Relaxed structures from a DFT study of these cases:
- bulk tetragonal (P4mm) BaTiO3; stress-free
- bulk fcc Pt; stress-free
- a shorted capacitor of tetragonal (P4mm) BaTiO3 (001) between Pt(001) electrodes; 21 cation planes thick, ending in TiO2, fcc Pt strained to fit the film, abrupt single-domain model

They can include metastable forms, forms that only their symmetry keeps from distorting, and reference structures, such as a clean host or a free molecule. Many lattices were held, and may come from another functional. Learned potentials proposed many of the starting structures, and made any amorphous part.

A periodic stack of film and electrode (10 Ba, 32 O, 10 Pt and 11 Ti atoms), relaxed in r2SCAN+rVV10 with its third lattice vector free:
63
Lattice="3.9652 0 0 0 3.9652 0 0 0 52.3638" pbc="T T T"
Ba 0 0 -0.002
O 1.983 0 1.954
O 0 1.983 1.954
Ti 1.983 1.983 2.068
O 1.983 1.983 3.928
Ba 0 0 4.027
O 1.983 0 5.994
O 0 1.983 5.994
Ti 1.983 1.983 6.11
O 1.983 1.983 7.969
Ba 0 0 8.064
O 1.983 0 10.031
O 0 1.983 10.031
Ti 1.983 1.983 10.146
O 1.983 1.983 12.005
Ba 0 0 12.102
O 1.983 0 14.069
O 0 1.983 14.069
Ti 1.983 1.983 14.184
O 1.983 1.983 16.044
Ba 0 0 16.142
O 1.983 0 18.113
O 0 1.983 18.113
Ti 1.983 1.983 18.23
O 1.983 1.983 20.09
Ba 0 0 20.186
O 1.983 0 22.157
O 0 1.983 22.157
Ti 1.983 1.983 22.274
O 1.983 1.983 24.134
Ba 0 0 24.229
O 1.983 0 26.2
O 0 1.983 26.2
Ti 1.983 1.983 26.315
O 1.983 1.983 28.178
Ba 0 0 28.273
O 1.983 0 30.247
O 0 1.983 30.247
Ti 1.983 1.983 30.36
O 1.983 1.983 32.23
Ba 0 0 32.315
O 1.983 0 34.284
O 0 1.983 34.284
Ti 1.983 1.983 34.386
Ba 0 0 36.338
O 1.983 1.983 36.275
O 1.983 0 38.223
O 0 1.983 38.223
Ti 1.983 1.983 38.358
Pt 1.983 0 40.364
Pt 0 1.983 40.364
Pt 0 0 42.389
Pt 1.983 1.983 42.352
Pt 1.983 0 44.312
Pt 0 1.983 44.312
Pt 0 0 46.236
Pt 1.983 1.983 46.271
Pt 1.983 0 48.249
Pt 0 1.983 48.249
O 1.983 0 50.355
O 0 1.983 50.355
Ti 1.983 1.983 50.383
O 1.983 1.983 52.258
